Relaxed point defects in BiTa7O19 (P-6c2)

Each is one defect in a periodic cell, named by the atoms that it adds and removes. Nearby atoms may have rearranged, and its site needn't be the most stable one. Unless it was free, the lattice is the bulk crystal's, which may come from another functional.

One interstitial Li atom (Bi14LiO266Ta98, charge +1), relaxed in r2SCAN:
379
Lattice="-12.4523 -10.784 0 -15.5653 5.392 0 0 0 -20.0554" pbc="T T T"
O -13.026 -8.72 -18.911
O -23.29 -6.922 -18.911
O -17.069 -6.922 -18.911
O -10.827 -6.948 -18.932
O -25.927 -5.904 -18.931
O -19.719 -5.925 -18.911
O -13.487 -5.922 -18.914
O -7.265 -5.926 -18.911
O -22.395 -3.325 -18.932
O -16.145 -3.329 -18.913
O -9.915 -3.33 -18.913
O -20.176 -1.536 -18.914
O -13.948 -1.536 -18.913
O -7.724 -1.534 -18.913
O -16.601 -0.528 -18.912
O -10.376 -0.536 -18.911
O -4.149 -0.531 -18.912
O -19.25 2.066 -18.911
O -13.03 2.065 -18.914
O -6.803 2.063 -18.912
O -17.062 3.863 -18.911
O -12.45 -10.776 -17.379
O -21.795 -5.397 -17.378
O -15.571 -5.391 -17.38
O -9.334 -5.393 -17.383
O -18.672 0.005 -17.38
O -12.449 -0.005 -17.38
O -6.225 -0.002 -17.382
O -17.102 -8.986 -16.973
O -21.024 -7.665 -16.977
O -14.804 -7.658 -16.976
Ta -10.486 -7.016 -16.958
Ta -26.03 -5.563 -16.957
O -11.671 -4.95 -16.973
O -17.918 -4.922 -16.973
Ta -22.624 -3.585 -16.959
O -20.241 -3.593 -16.972
O -13.984 -3.598 -16.974
O -7.76 -3.594 -16.974
O -17.918 -2.272 -16.976
O -11.685 -2.278 -16.973
O -5.458 -2.269 -16.975
O -21.017 0.466 -16.977
O -14.794 0.472 -16.976
O -8.57 0.463 -16.975
O -2.346 0.466 -16.976
O -17.091 1.804 -16.97
O -10.875 1.792 -16.975
O -14.785 3.145 -16.974
Ta -13.334 -8.982 -16.922
O -10.852 -8.983 -16.924
Ta -22.908 -7.057 -16.922
Ta -16.694 -7.045 -16.921
Ta -19.796 -5.539 -16.922
Ta -13.578 -5.536 -16.924
Ta -7.338 -5.529 -16.921
O -24.146 -4.901 -16.927
Ta -16.44 -3.59 -16.922
Ta -10.206 -3.591 -16.922
O -24.143 -2.276 -16.921
Ta -13.573 -1.656 -16.922
Ta -7.346 -1.653 -16.922
Ta -19.797 -1.645 -16.924
Ta -16.677 -0.138 -16.922
Ta -10.453 -0.148 -16.921
Ta -4.232 -0.143 -16.922
Ta -19.547 1.805 -16.921
Ta -13.318 1.796 -16.924
Ta -7.095 1.796 -16.921
Ta -16.689 3.743 -16.922
O -18.682 -7.191 -16.7
O -12.459 -7.189 -16.717
O -21.787 -1.793 -16.716
O -15.565 -1.797 -16.709
O -9.337 -1.801 -16.701
O -3.111 -1.795 -16.701
O -12.448 3.592 -16.718
O -13.094 -9.207 -15.041
O -10.362 -6.836 -15.042
O -22.834 -6.733 -15.043
O -16.606 -6.722 -15.042
O -26.257 -5.562 -15.042
O -20.127 -5.621 -15.042
O -13.885 -5.632 -15.041
O -7.652 -5.624 -15.041
O -22.538 -3.782 -15.041
O -16.203 -3.821 -15.042
O -9.975 -3.838 -15.042
Li -24.876 -3.564 -15.046
O -19.723 -1.333 -15.042
O -13.493 -1.335 -15.042
O -7.263 -1.333 -15.042
O -16.998 -0.235 -15.042
O -10.776 -0.238 -15.042
O -4.551 -0.233 -15.042
O -19.312 1.569 -15.042
O -13.086 1.575 -15.042
O -6.864 1.566 -15.041
O -16.593 4.068 -15.042
O -18.681 -7.189 -13.383
O -12.456 -7.19 -13.365
O -21.788 -1.791 -13.367
O -15.565 -1.797 -13.375
O -9.337 -1.8 -13.383
O -3.11 -1.793 -13.383
O -12.449 3.59 -13.368
Ta -13.334 -8.982 -13.161
O -10.851 -8.986 -13.16
Ta -22.911 -7.052 -13.162
Ta -16.693 -7.045 -13.163
Ta -19.796 -5.538 -13.162
Ta -13.576 -5.535 -13.159
Ta -7.335 -5.524 -13.161
O -24.14 -4.916 -13.153
Ta -16.44 -3.589 -13.162
Ta -10.205 -3.591 -13.162
O -24.147 -2.289 -13.162
Ta -13.573 -1.657 -13.162
Ta -19.797 -1.644 -13.16
Ta -7.346 -1.65 -13.162
Ta -16.678 -0.139 -13.162
Ta -10.453 -0.146 -13.163
Ta -4.233 -0.141 -13.162
Ta -19.545 1.807 -13.163
Ta -13.317 1.795 -13.16
Ta -7.097 1.799 -13.161
Ta -16.688 3.743 -13.161
O -17.101 -8.985 -13.111
O -21.025 -7.662 -13.108
O -14.803 -7.657 -13.106
Ta -10.484 -7.019 -13.125
Ta -26.032 -5.566 -13.128
O -17.918 -4.921 -13.11
O -11.671 -4.949 -13.11
Ta -22.624 -3.584 -13.124
O -20.241 -3.592 -13.113
O -13.983 -3.598 -13.11
O -7.759 -3.591 -13.109
O -17.918 -2.27 -13.107
O -11.685 -2.279 -13.111
O -5.458 -2.266 -13.108
O -21.017 0.469 -13.106
O -14.794 0.472 -13.108
O -8.569 0.465 -13.108
O -2.346 0.468 -13.107
O -17.092 1.804 -13.113
O -10.875 1.794 -13.11
O -14.785 3.145 -13.109
O -12.451 -10.777 -12.703
O -21.793 -5.396 -12.702
O -15.57 -5.39 -12.704
O -9.332 -5.395 -12.705
O -18.672 0.006 -12.704
O -12.449 -0.006 -12.704
O -6.225 0.001 -12.701
O -13.024 -8.72 -11.172
O -23.29 -6.922 -11.172
O -17.067 -6.922 -11.172
O -10.826 -6.947 -11.152
O -25.926 -5.904 -11.153
O -19.717 -5.922 -11.172
O -13.486 -5.921 -11.17
O -7.264 -5.925 -11.173
O -22.393 -3.325 -11.151
O -16.144 -3.329 -11.171
O -9.912 -3.331 -11.172
O -20.176 -1.535 -11.17
O -13.948 -1.535 -11.171
O -7.723 -1.533 -11.171
O -16.6 -0.527 -11.171
O -10.375 -0.536 -11.173
O -4.149 -0.529 -11.171
O -19.249 2.067 -11.172
O -13.029 2.065 -11.17
O -6.802 2.064 -11.171
O -17.061 3.863 -11.172
Ta -18.678 -7.189 -10.027
Ta -12.461 -7.19 -10.017
Bi -21.786 -5.401 -10.004
Bi -15.571 -5.387 -10.022
Bi -9.332 -5.384 -10.004
Ta -21.785 -1.786 -10.017
Ta -15.564 -1.796 -10.027
Ta -9.336 -1.797 -10.028
Ta -3.111 -1.795 -10.027
Bi -18.669 0.006 -10.023
Bi -12.45 -0.008 -10.022
Bi -6.224 0.001 -10.023
Bi -0.006 0.001 -10.006
Ta -12.445 3.587 -10.018
O -18.096 -8.718 -8.888
O -11.878 -8.721 -8.883
O -20.298 -6.926 -8.888
O -14.074 -6.93 -8.887
O -23.862 -5.926 -8.884
O -17.643 -5.918 -8.889
O -11.421 -5.917 -8.888
O -21.204 -3.324 -8.888
O -14.984 -3.328 -8.888
O -8.754 -3.33 -8.888
O -23.403 -1.524 -8.882
O -17.18 -1.531 -8.888
O -10.956 -1.535 -8.888
O -4.727 -1.533 -8.887
O -20.755 -0.519 -8.887
O -14.527 -0.529 -8.888
O -8.303 -0.529 -8.888
O -2.075 -0.524 -8.888
O -18.094 2.065 -8.889
O -11.862 2.061 -8.887
O -14.067 3.853 -8.887
O -21.79 -5.39 -7.358
O -15.565 -5.391 -7.356
O -9.339 -5.391 -7.357
O -18.677 0.002 -7.356
O -12.451 0 -7.356
O -6.225 0.001 -7.356
O 0.002 0 -7.357
O -14.03 -8.985 -6.945
Ta -11.579 -8.984 -6.891
O -16.335 -7.654 -6.945
O -10.109 -7.654 -6.947
Ta -20.669 -7.049 -6.892
Ta -14.445 -7.049 -6.891
Ta -8.217 -7.048 -6.891
Ta -23.785 -5.537 -6.892
Ta -17.56 -5.536 -6.894
Ta -11.335 -5.536 -6.893
O -25.668 -4.92 -6.949
O -19.443 -4.919 -6.949
O -13.218 -4.921 -6.948
O -6.99 -4.919 -6.945
O -23.368 -3.592 -6.949
Ta -20.917 -3.59 -6.893
O -17.142 -3.592 -6.949
Ta -14.693 -3.592 -6.893
O -10.917 -3.593 -6.948
Ta -8.465 -3.592 -6.892
O -4.689 -3.592 -6.947
O -19.447 -2.26 -6.946
O -13.222 -2.262 -6.947
O -6.995 -2.261 -6.946
Ta -17.555 -1.656 -6.893
Ta -11.33 -1.658 -6.893
Ta -5.103 -1.656 -6.893
Ta -20.672 -0.142 -6.891
Ta -14.446 -0.146 -6.893
Ta -8.22 -0.145 -6.894
Ta -1.994 -0.144 -6.893
O -16.329 0.472 -6.949
O -10.103 0.472 -6.947
O -3.878 0.472 -6.948
Ta -17.804 1.8 -6.893
O -14.027 1.798 -6.948
Ta -11.577 1.799 -6.892
O -7.802 1.799 -6.947
Ta -5.353 1.8 -6.893
O -16.333 3.13 -6.946
O -10.107 3.13 -6.944
Ta -14.442 3.733 -6.893
O -18.678 -7.187 -6.683
O -12.453 -7.188 -6.681
O -21.791 -1.794 -6.681
O -15.565 -1.796 -6.682
O -9.339 -1.796 -6.683
O -3.112 -1.796 -6.683
O -12.451 3.595 -6.681
O -11.816 -9.215 -5.014
O -20.748 -6.725 -5.014
O -14.524 -6.726 -5.014
O -8.298 -6.724 -5.014
O -23.467 -5.623 -5.014
O -17.247 -5.622 -5.014
O -11.02 -5.623 -5.014
O -21.153 -3.819 -5.014
O -14.928 -3.82 -5.014
O -8.703 -3.821 -5.014
O -17.635 -1.335 -5.014
O -11.409 -1.337 -5.014
O -5.182 -1.335 -5.014
O -20.355 -0.23 -5.014
O -14.132 -0.231 -5.014
O -7.906 -0.232 -5.014
O -1.677 -0.232 -5.014
O -18.039 1.573 -5.014
O -11.814 1.569 -5.014
O -5.588 1.572 -5.014
O -14.521 4.056 -5.014
O -18.678 -7.188 -3.346
O -12.453 -7.189 -3.347
O -21.791 -1.795 -3.347
O -15.565 -1.796 -3.346
O -9.339 -1.797 -3.346
O -3.112 -1.796 -3.346
O -12.451 3.595 -3.347
O -14.03 -8.985 -3.083
Ta -11.579 -8.984 -3.137
O -16.335 -7.654 -3.083
O -10.109 -7.654 -3.081
Ta -20.669 -7.05 -3.136
Ta -14.445 -7.05 -3.137
Ta -8.217 -7.048 -3.137
Ta -23.785 -5.537 -3.137
Ta -17.56 -5.536 -3.134
Ta -11.335 -5.536 -3.135
O -25.668 -4.92 -3.079
O -19.443 -4.919 -3.08
O -13.219 -4.921 -3.08
O -6.99 -4.919 -3.083
O -23.368 -3.592 -3.08
Ta -20.917 -3.591 -3.135
O -17.142 -3.592 -3.08
Ta -14.693 -3.592 -3.135
O -10.917 -3.594 -3.08
Ta -8.465 -3.592 -3.136
O -4.689 -3.592 -3.081
O -19.448 -2.26 -3.082
O -13.222 -2.263 -3.081
O -6.995 -2.261 -3.083
Ta -17.556 -1.656 -3.135
Ta -11.33 -1.658 -3.135
Ta -5.103 -1.656 -3.135
Ta -20.672 -0.143 -3.137
Ta -14.446 -0.146 -3.135
Ta -8.22 -0.146 -3.135
Ta -1.994 -0.145 -3.136
O -16.329 0.472 -3.079
O -10.103 0.471 -3.081
O -3.878 0.471 -3.081
Ta -17.804 1.8 -3.135
O -14.027 1.798 -3.081
Ta -11.577 1.799 -3.137
O -7.802 1.799 -3.081
Ta -5.354 1.8 -3.135
O -16.333 3.13 -3.082
O -10.107 3.129 -3.085
Ta -14.442 3.733 -3.136
O -21.79 -5.39 -2.671
O -15.566 -5.391 -2.673
O -9.34 -5.391 -2.671
O -18.677 0.002 -2.673
O -12.451 0 -2.673
O -6.225 0.001 -2.672
O 0.002 0 -2.671
O -18.097 -8.719 -1.141
O -11.88 -8.721 -1.145
O -20.298 -6.926 -1.141
O -14.076 -6.93 -1.142
O -23.862 -5.927 -1.145
O -17.643 -5.918 -1.139
O -11.422 -5.918 -1.14
O -21.205 -3.324 -1.141
O -14.986 -3.328 -1.14
O -8.755 -3.331 -1.141
O -23.404 -1.525 -1.146
O -17.181 -1.531 -1.141
O -10.957 -1.536 -1.14
O -4.728 -1.534 -1.141
O -20.756 -0.519 -1.141
O -14.527 -0.53 -1.14
O -8.304 -0.529 -1.14
O -2.075 -0.525 -1.14
O -18.094 2.064 -1.14
O -11.863 2.061 -1.141
O -14.067 3.853 -1.141
Ta -18.679 -7.191 -0.001
Ta -12.463 -7.19 -0.011
Bi -21.787 -5.4 -0.025
Bi -15.572 -5.388 -0.006
Bi -9.333 -5.384 -0.024
Ta -21.786 -1.787 -0.011
Ta -15.564 -1.797 -0.002
Ta -9.337 -1.798 -0.001
Ta -3.112 -1.796 -0.001
Bi -18.67 0.005 -0.006
Bi -12.45 -0.009 -0.006
Bi -6.225 -0.001 -0.006
Bi -0.007 0.001 -0.023
Ta -12.445 3.587 -0.011

One interstitial Li atom (Bi14LiO266Ta98, charge -1), relaxed in r2SCAN:
379
Lattice="-12.4523 -10.784 0 -15.5653 5.392 0 0 0 -20.0554" pbc="T T T"
O -13.037 -8.723 -18.919
O -23.285 -6.926 -18.92
O -17.064 -6.924 -18.914
O -10.824 -6.949 -18.948
O -25.929 -5.9 -18.947
O -19.717 -5.921 -18.917
O -13.488 -5.917 -18.917
O -7.264 -5.916 -18.921
O -22.399 -3.325 -18.942
O -16.145 -3.329 -18.915
O -9.92 -3.329 -18.916
O -20.173 -1.536 -18.921
O -13.946 -1.535 -18.917
O -7.722 -1.538 -18.915
O -16.602 -0.527 -18.917
O -10.376 -0.529 -18.915
O -4.148 -0.527 -18.914
O -19.255 2.064 -18.914
O -13.033 2.062 -18.918
O -6.806 2.064 -18.913
O -17.061 3.86 -18.917
O -12.454 -10.778 -17.381
O -21.792 -5.396 -17.383
O -15.57 -5.389 -17.376
O -9.334 -5.389 -17.387
O -18.674 0.004 -17.378
O -12.45 -0.002 -17.379
O -6.225 0 -17.381
O -17.104 -8.984 -16.973
O -10.864 -8.98 -16.961
O -21.025 -7.661 -16.973
O -14.803 -7.659 -16.977
Ta -10.486 -7.016 -16.958
Ta -26.034 -5.557 -16.957
O -24.143 -4.907 -16.959
O -17.918 -4.922 -16.976
O -11.669 -4.949 -16.967
Ta -22.628 -3.588 -16.959
O -20.246 -3.592 -16.966
O -13.983 -3.594 -16.973
O -7.765 -3.592 -16.971
O -17.919 -2.272 -16.976
O -11.684 -2.275 -16.975
O -5.458 -2.267 -16.977
O -21.02 0.467 -16.979
O -14.794 0.473 -16.979
O -8.57 0.467 -16.976
O -2.345 0.466 -16.97
O -17.094 1.806 -16.973
O -10.876 1.798 -16.973
O -14.785 3.148 -16.97
Ta -13.325 -8.98 -16.922
Ta -22.914 -7.049 -16.922
Ta -16.692 -7.044 -16.92
Ta -19.798 -5.538 -16.921
Ta -13.577 -5.533 -16.921
Ta -7.344 -5.536 -16.922
Ta -16.441 -3.589 -16.921
Ta -10.204 -3.589 -16.921
O -24.141 -2.271 -16.944
Ta -13.574 -1.654 -16.922
Ta -7.347 -1.654 -16.922
Ta -19.8 -1.645 -16.923
Ta -16.679 -0.136 -16.921
Ta -10.455 -0.144 -16.919
Ta -4.231 -0.141 -16.92
Ta -19.549 1.803 -16.921
Ta -13.318 1.8 -16.923
Ta -7.097 1.799 -16.92
Ta -16.691 3.744 -16.922
O -18.681 -7.189 -16.701
O -12.461 -7.186 -16.723
O -21.789 -1.792 -16.724
O -15.566 -1.795 -16.711
O -9.339 -1.797 -16.702
O -3.113 -1.795 -16.703
O -12.451 3.595 -16.726
O -13.09 -9.207 -15.04
O -10.352 -6.895 -15.041
O -22.843 -6.735 -15.042
O -16.606 -6.728 -15.041
O -20.126 -5.612 -15.041
O -13.885 -5.627 -15.04
O -7.652 -5.618 -15.04
O -26.213 -5.507 -15.042
O -22.586 -3.771 -15.041
O -16.208 -3.819 -15.04
O -9.979 -3.839 -15.041
Li -24.884 -3.57 -15.044
O -19.728 -1.338 -15.041
O -13.494 -1.343 -15.041
O -7.265 -1.343 -15.041
O -16.995 -0.224 -15.041
O -10.778 -0.229 -15.041
O -4.549 -0.229 -15.041
O -19.319 1.567 -15.041
O -13.089 1.576 -15.041
O -6.866 1.567 -15.04
O -16.592 4.054 -15.041
O -18.68 -7.188 -13.38
O -12.458 -7.186 -13.358
O -21.79 -1.791 -13.356
O -15.566 -1.795 -13.371
O -9.339 -1.796 -13.379
O -3.113 -1.794 -13.379
O -12.452 3.593 -13.358
Ta -13.325 -8.98 -13.159
Ta -22.916 -7.045 -13.16
Ta -16.69 -7.044 -13.161
Ta -19.798 -5.539 -13.162
Ta -13.576 -5.532 -13.16
Ta -7.342 -5.532 -13.159
Ta -16.441 -3.588 -13.16
Ta -10.204 -3.589 -13.16
Ta -13.574 -1.655 -13.16
Ta -7.347 -1.652 -13.161
Ta -19.801 -1.646 -13.159
Ta -16.68 -0.137 -13.162
Ta -10.455 -0.142 -13.162
Ta -4.232 -0.139 -13.161
Ta -19.547 1.804 -13.161
Ta -13.318 1.798 -13.159
Ta -7.098 1.801 -13.161
Ta -16.691 3.744 -13.16
O -17.102 -8.984 -13.109
O -10.863 -8.983 -13.121
O -21.025 -7.659 -13.109
O -14.802 -7.659 -13.104
Ta -10.483 -7.02 -13.123
Ta -26.037 -5.561 -13.126
O -24.138 -4.918 -13.121
O -17.918 -4.922 -13.105
O -11.669 -4.947 -13.113
Ta -22.628 -3.589 -13.123
O -20.245 -3.592 -13.118
O -13.983 -3.594 -13.108
O -7.764 -3.591 -13.111
O -24.144 -2.281 -13.138
O -17.918 -2.271 -13.105
O -11.684 -2.276 -13.106
O -5.458 -2.266 -13.104
O -21.02 0.469 -13.102
O -14.796 0.475 -13.104
O -8.57 0.467 -13.106
O -2.344 0.467 -13.11
O -17.095 1.806 -13.109
O -10.876 1.799 -13.109
O -14.784 3.15 -13.111
O -12.455 -10.778 -12.699
O -21.791 -5.396 -12.696
O -15.569 -5.389 -12.705
O -9.333 -5.391 -12.697
O -18.674 0.005 -12.705
O -12.45 -0.002 -12.703
O -6.226 0.002 -12.701
O -13.034 -8.724 -11.162
O -23.283 -6.928 -11.161
O -17.063 -6.925 -11.168
O -19.715 -5.92 -11.165
O -13.487 -5.918 -11.165
O -7.262 -5.915 -11.162
O -16.144 -3.33 -11.166
O -9.917 -3.331 -11.166
O -20.17 -1.537 -11.161
O -13.946 -1.534 -11.165
O -7.722 -1.537 -11.167
O -16.601 -0.526 -11.166
O -10.376 -0.53 -11.167
O -4.147 -0.527 -11.168
O -19.254 2.064 -11.168
O -13.032 2.061 -11.164
O -6.805 2.064 -11.168
O -17.059 3.858 -11.164
O -10.823 -6.949 -11.134
O -25.928 -5.899 -11.135
O -22.398 -3.325 -11.139
Bi -12.453 -10.779 -10.01
Ta -18.678 -7.186 -10.028
Ta -12.457 -7.188 -10.02
Bi -21.792 -5.399 -10.009
Bi -15.566 -5.389 -10.025
Bi -9.333 -5.39 -10.009
Ta -21.789 -1.789 -10.019
Ta -15.565 -1.795 -10.027
Ta -9.339 -1.795 -10.028
Ta -3.111 -1.796 -10.028
Bi -18.673 -0.001 -10.025
Bi -12.452 -0.001 -10.025
Bi -6.224 0 -10.026
Ta -12.449 3.594 -10.021
O -18.096 -8.72 -8.887
O -11.874 -8.72 -8.88
O -20.299 -6.931 -8.886
O -14.077 -6.929 -8.883
O -23.865 -5.922 -8.881
O -17.646 -5.917 -8.886
O -11.427 -5.911 -8.882
O -21.199 -3.323 -8.883
O -14.982 -3.328 -8.886
O -8.753 -3.327 -8.886
O -23.409 -1.531 -8.882
O -17.185 -1.536 -8.888
O -10.957 -1.538 -8.886
O -4.731 -1.534 -8.887
O -20.758 -0.517 -8.883
O -14.531 -0.526 -8.886
O -8.305 -0.525 -8.887
O -2.08 -0.523 -8.885
O -18.093 2.066 -8.886
O -11.863 2.06 -8.883
O -14.072 3.844 -8.882
O -21.791 -5.39 -7.355
O -15.567 -5.39 -7.352
O -9.341 -5.39 -7.354
O -18.678 0.002 -7.352
O -12.452 -0.001 -7.353
O -6.227 0.001 -7.353
O 0 0 -7.354
O -14.033 -8.986 -6.942
Ta -11.58 -8.983 -6.893
O -16.337 -7.654 -6.944
O -10.11 -7.653 -6.946
Ta -20.67 -7.049 -6.892
Ta -14.446 -7.049 -6.892
Ta -8.218 -7.049 -6.892
Ta -23.787 -5.537 -6.892
Ta -17.562 -5.536 -6.893
Ta -11.337 -5.537 -6.892
O -25.67 -4.922 -6.948
O -19.445 -4.919 -6.947
O -13.221 -4.921 -6.942
O -6.992 -4.918 -6.944
O -23.368 -3.592 -6.945
Ta -20.919 -3.589 -6.894
O -17.143 -3.592 -6.946
Ta -14.695 -3.592 -6.893
O -10.918 -3.593 -6.945
Ta -8.467 -3.591 -6.893
O -4.691 -3.591 -6.945
O -19.448 -2.26 -6.942
O -13.223 -2.263 -6.945
O -6.997 -2.26 -6.944
Ta -17.556 -1.656 -6.893
Ta -11.331 -1.658 -6.894
Ta -5.104 -1.655 -6.894
Ta -20.673 -0.142 -6.892
Ta -14.447 -0.146 -6.893
Ta -8.221 -0.146 -6.893
Ta -1.996 -0.144 -6.893
O -16.331 0.471 -6.948
O -10.105 0.47 -6.946
O -3.881 0.471 -6.945
Ta -17.806 1.801 -6.894
O -14.028 1.797 -6.941
Ta -11.579 1.799 -6.893
O -7.802 1.799 -6.945
Ta -5.356 1.801 -6.894
O -16.335 3.129 -6.945
O -10.107 3.128 -6.941
Ta -14.443 3.733 -6.893
O -18.68 -7.187 -6.681
O -12.455 -7.189 -6.678
O -21.791 -1.793 -6.679
O -15.566 -1.796 -6.681
O -9.34 -1.796 -6.68
O -3.114 -1.795 -6.68
O -12.451 3.595 -6.678
O -11.812 -9.215 -5.013
O -20.748 -6.728 -5.013
O -14.527 -6.726 -5.013
O -8.299 -6.728 -5.013
O -23.469 -5.617 -5.013
O -17.248 -5.619 -5.013
O -11.019 -5.622 -5.013
O -21.154 -3.819 -5.013
O -14.931 -3.819 -5.013
O -8.703 -3.819 -5.013
O -17.633 -1.336 -5.013
O -11.41 -1.339 -5.013
O -5.184 -1.337 -5.013
O -20.355 -0.227 -5.013
O -14.134 -0.232 -5.013
O -7.907 -0.229 -5.013
O -1.679 -0.232 -5.013
O -18.037 1.573 -5.014
O -11.815 1.567 -5.013
O -5.59 1.573 -5.013
O -14.523 4.056 -5.013
O -18.68 -7.187 -3.345
O -12.456 -7.188 -3.349
O -21.792 -1.793 -3.348
O -15.567 -1.796 -3.345
O -9.34 -1.796 -3.346
O -3.114 -1.795 -3.346
O -12.452 3.595 -3.349
O -14.033 -8.986 -3.085
Ta -11.581 -8.983 -3.134
O -16.337 -7.655 -3.082
O -10.111 -7.653 -3.081
Ta -20.671 -7.049 -3.133
Ta -14.446 -7.049 -3.134
Ta -8.218 -7.049 -3.134
Ta -23.788 -5.536 -3.135
Ta -17.562 -5.536 -3.133
Ta -11.337 -5.537 -3.134
O -25.671 -4.921 -3.079
O -19.445 -4.919 -3.079
O -13.221 -4.921 -3.084
O -6.993 -4.918 -3.084
O -23.368 -3.592 -3.081
Ta -20.92 -3.59 -3.134
O -17.144 -3.592 -3.08
Ta -14.695 -3.592 -3.134
O -10.919 -3.593 -3.082
Ta -8.468 -3.591 -3.134
O -4.691 -3.591 -3.082
O -19.448 -2.26 -3.084
O -13.224 -2.263 -3.081
O -6.997 -2.26 -3.082
Ta -17.557 -1.656 -3.133
Ta -11.331 -1.658 -3.133
Ta -5.104 -1.655 -3.133
Ta -20.674 -0.142 -3.135
Ta -14.448 -0.146 -3.133
Ta -8.221 -0.146 -3.133
Ta -1.996 -0.145 -3.134
O -16.332 0.471 -3.079
O -10.105 0.471 -3.081
O -3.881 0.471 -3.081
Ta -17.806 1.801 -3.133
O -14.029 1.797 -3.085
Ta -11.58 1.799 -3.134
O -7.803 1.799 -3.082
Ta -5.356 1.801 -3.133
O -16.335 3.129 -3.082
O -10.108 3.128 -3.085
Ta -14.443 3.733 -3.134
O -21.791 -5.39 -2.672
O -15.568 -5.391 -2.675
O -9.341 -5.39 -2.673
O -18.678 0.002 -2.674
O -12.453 -0.001 -2.674
O -6.227 0.001 -2.674
O -0.001 0 -2.672
O -18.097 -8.72 -1.14
O -11.876 -8.72 -1.146
O -20.3 -6.931 -1.14
O -14.079 -6.929 -1.143
O -23.866 -5.921 -1.145
O -17.646 -5.918 -1.14
O -11.428 -5.911 -1.144
O -21.201 -3.322 -1.144
O -14.984 -3.328 -1.141
O -8.755 -3.327 -1.141
O -23.41 -1.529 -1.145
O -17.184 -1.535 -1.14
O -10.958 -1.538 -1.141
O -4.733 -1.533 -1.139
O -20.759 -0.517 -1.143
O -14.532 -0.525 -1.14
O -8.306 -0.525 -1.139
O -2.08 -0.524 -1.142
O -18.095 2.066 -1.141
O -11.865 2.062 -1.144
O -14.073 3.845 -1.144
Bi -12.454 -10.778 -0.017
Ta -18.679 -7.187 0.001
Ta -12.458 -7.188 -0.006
Bi -21.794 -5.398 -0.019
Bi -15.566 -5.389 -0.001
Bi -9.334 -5.39 -0.018
Ta -21.79 -1.788 -0.008
Ta -15.565 -1.796 0.001
Ta -9.34 -1.795 0.001
Ta -3.112 -1.796 0.001
Bi -18.674 0.001 -0.001
Bi -12.452 -0.001 -0.001
Bi -6.225 0 0
Ta -12.449 3.594 -0.006
